Relaxed surfaces of Rh3S4 (C2/m)

Miller indices refer to the conventional cell with roughly a = 10.4 Å, b = 10.8 Å, c = 6.3 Å, beta = 107.9°. A slab's termination, or an adsorbate's site, needn't be the most stable one. Unless it was free, the lattice is the bulk crystal's, which may come from another functional.

A (001) slab (18 Rh and 24 S atoms), relaxed in RPBE with the first 21 atoms held:
42
Lattice="7.5956 0 0 -0.292 7.59 0 0 0 25.4291" pbc="T T F"
S 4.29 4.458 6.033
S 6.419 2.016 6.063
S 1.768 6.491 6.063
Rh 0.472 0.491 6.528
Rh 6.531 4.244 6.71
Rh 3.99 6.689 6.71
Rh 2.8 2.91 6.94
S 4.531 1.398 7.152
S 1.223 4.582 7.152
S 6.272 6.518 7.242
S 1.442 1.498 8.277
S 6.137 3.844 8.954
S 3.605 6.281 8.954
Rh 4.392 2.253 9.31
Rh 2.082 4.476 9.31
Rh 5.951 6.184 9.61
Rh 2.516 0.302 9.91
Rh 0.205 2.526 9.91
S 6.063 0.911 10.301
S 0.677 6.094 10.301
S 3.219 3.345 10.974
S 3.412 0.231 12.011
S 0.1 3.418 12.011
S 5.637 5.858 11.966
Rh 1.785 1.855 12.273
Rh 5.66 0.543 12.653
Rh 0.325 5.677 12.653
Rh 4.16 4.323 12.946
S 0.321 0.334 13.264
S 5.863 2.796 13.253
S 2.569 5.966 13.253
S 2.72 2.827 14.133
S 5.285 0.15 15.066
S -0.053 5.287 15.066
Rh 5.794 3.656 15.352
Rh 3.431 5.93 15.352
Rh 0.125 0.129 15.531
Rh 3.761 1.869 15.83
Rh 1.723 3.83 15.83
S 2.342 0.027 16.209
S -0.063 2.342 16.209
S 4.006 4.163 16.69

A (001) slab with H added as an adsorbate (1 H, 18 Rh and 24 S atoms), relaxed in RPBE with the first 21 atoms held:
43
Lattice="7.5956 0 0 -0.292 7.59 0 0 0 25.4291" pbc="T T F"
S 4.004 4.161 6.237
S 2.33 0.008 6.702
S -0.082 2.329 6.702
Rh 3.754 1.854 7.085
Rh 1.708 3.823 7.085
Rh 0.108 0.113 7.379
Rh 5.781 3.638 7.584
Rh 3.413 5.916 7.584
S 5.27 0.133 7.876
S -0.07 5.272 7.876
S 2.722 2.829 8.768
S 0.328 0.341 9.629
S 5.846 2.784 9.69
S 2.557 5.949 9.69
Rh 4.142 4.304 9.983
Rh 5.65 0.518 10.301
Rh 0.301 5.666 10.301
Rh 1.809 1.88 10.62
S 3.394 0.235 10.913
S 0.105 3.4 10.913
S 5.622 5.843 10.974
S 3.223 3.349 11.956
S 6.025 0.902 12.639
S 0.669 6.055 12.639
Rh 2.513 0.28 13.018
Rh 0.184 2.522 13.018
Rh 5.924 6.157 13.32
Rh 4.344 2.222 13.655
Rh 2.053 4.427 13.655
S 6.103 3.831 13.993
S 3.594 6.246 13.993
S 1.422 1.478 14.596
S 6.295 6.542 15.676
S 4.512 1.362 15.808
S 1.188 4.561 15.808
Rh 2.709 2.815 16.042
Rh 6.492 4.254 16.233
Rh 4.001 6.65 16.233
Rh 0.549 0.57 16.464
S 6.39 2.036 16.905
S 4.254 4.42 16.936
S 1.789 6.464 16.905
H 1.692 1.758 17.2

A (001) slab with H added as an adsorbate (1 H, 18 Rh and 24 S atoms), relaxed in RPBE with the first 21 atoms held:
43
Lattice="7.5956 0 0 -0.292 7.59 0 0 0 25.4291" pbc="T T F"
S 4.004 4.161 6.237
S 2.33 0.008 6.702
S -0.082 2.329 6.702
Rh 3.754 1.854 7.085
Rh 1.708 3.823 7.085
Rh 0.108 0.113 7.379
Rh 5.781 3.638 7.584
Rh 3.413 5.916 7.584
S 5.27 0.133 7.876
S -0.07 5.272 7.876
S 2.722 2.829 8.768
S 0.328 0.341 9.629
S 5.846 2.784 9.69
S 2.557 5.949 9.69
Rh 4.142 4.304 9.983
Rh 5.65 0.518 10.301
Rh 0.301 5.666 10.301
Rh 1.809 1.88 10.62
S 3.394 0.235 10.913
S 0.105 3.4 10.913
S 5.622 5.843 10.974
S 3.224 3.351 11.95
S 6.039 0.899 12.639
S 0.666 6.069 12.639
Rh 2.521 0.294 13.021
Rh 0.197 2.53 13.021
Rh 5.928 6.16 13.321
Rh 4.346 2.246 13.635
Rh 2.077 4.429 13.635
S 6.106 3.831 13.98
S 3.593 6.249 13.98
S 1.431 1.488 14.621
S 6.277 6.523 15.678
S 4.507 1.384 15.798
S 1.21 4.557 15.798
Rh 2.757 2.865 16.08
Rh 6.508 4.242 16.222
Rh 3.989 6.666 16.222
Rh 0.488 0.507 16.404
S 6.391 2.012 16.868
S 4.285 4.454 16.949
S 1.764 6.464 16.868
H 2.28 2.37 17.523

A (001) slab with H added as an adsorbate (1 H, 18 Rh and 24 S atoms), relaxed in RPBE with the first 21 atoms held:
43
Lattice="7.5956 0 0 -0.292 7.59 0 0 0 25.4291" pbc="T T F"
S 4.29 4.458 6.033
S 6.419 2.016 6.063
S 1.768 6.491 6.063
Rh 0.472 0.491 6.528
Rh 6.531 4.244 6.71
Rh 3.99 6.689 6.71
Rh 2.8 2.91 6.94
S 4.531 1.398 7.152
S 1.223 4.582 7.152
S 6.272 6.518 7.242
S 1.442 1.498 8.277
S 6.137 3.844 8.954
S 3.605 6.281 8.954
Rh 4.392 2.253 9.31
Rh 2.082 4.476 9.31
Rh 5.951 6.184 9.61
Rh 2.516 0.302 9.91
Rh 0.205 2.526 9.91
S 6.063 0.911 10.301
S 0.677 6.094 10.301
S 3.219 3.345 10.974
S 3.41 0.237 12.007
S 0.105 3.416 12.007
S 5.638 5.859 11.967
Rh 1.792 1.862 12.281
Rh 5.657 0.541 12.648
Rh 0.323 5.674 12.648
Rh 4.163 4.326 12.938
S 5.862 2.793 13.232
S 2.566 5.965 13.232
S 0.323 0.335 13.276
S 2.735 2.842 14.155
S 5.255 0.161 15.076
S -0.041 5.258 15.076
Rh 5.776 3.654 15.332
Rh 3.429 5.912 15.332
Rh 0.104 0.108 15.55
Rh 3.703 1.833 15.908
Rh 1.689 3.771 15.908
S 7.46 2.317 16.243
S 2.028 7.543 16.243
H 2.387 2.481 16.841
S 4.191 4.355 16.763

A (001) slab (18 Rh and 24 S atoms), relaxed in RPBE with the first 21 atoms held:
42
Lattice="7.5956 0 0 -0.292 7.59 0 0 0 25.4291" pbc="T T F"
S 4.004 4.161 6.237
S 2.33 0.008 6.702
S -0.082 2.329 6.702
Rh 3.754 1.854 7.085
Rh 1.708 3.823 7.085
Rh 0.108 0.113 7.379
Rh 5.781 3.638 7.584
Rh 3.413 5.916 7.584
S 5.27 0.133 7.876
S -0.07 5.272 7.876
S 2.722 2.829 8.768
S 0.328 0.341 9.629
S 5.846 2.784 9.69
S 2.557 5.949 9.69
Rh 4.142 4.304 9.983
Rh 5.65 0.518 10.301
Rh 0.301 5.666 10.301
Rh 1.809 1.88 10.62
S 3.394 0.235 10.913
S 0.105 3.4 10.913
S 5.622 5.843 10.974
S 3.221 3.347 11.947
S 6.042 0.901 12.634
S 0.668 6.072 12.634
Rh 2.519 0.304 13.024
Rh 0.207 2.529 13.024
Rh 5.92 6.153 13.327
Rh 4.368 2.213 13.634
Rh 2.043 4.449 13.634
S 6.116 3.818 13.981
S 3.58 6.259 13.981
S 1.428 1.484 14.654
S 6.248 6.493 15.694
S 4.504 1.37 15.786
S 1.196 4.554 15.786
Rh 2.778 2.887 15.996
Rh 6.507 4.22 16.228
Rh 3.967 6.665 16.228
Rh 0.451 0.469 16.395
S 6.4 1.992 16.87
S 4.266 4.433 16.903
S 1.745 6.471 16.87
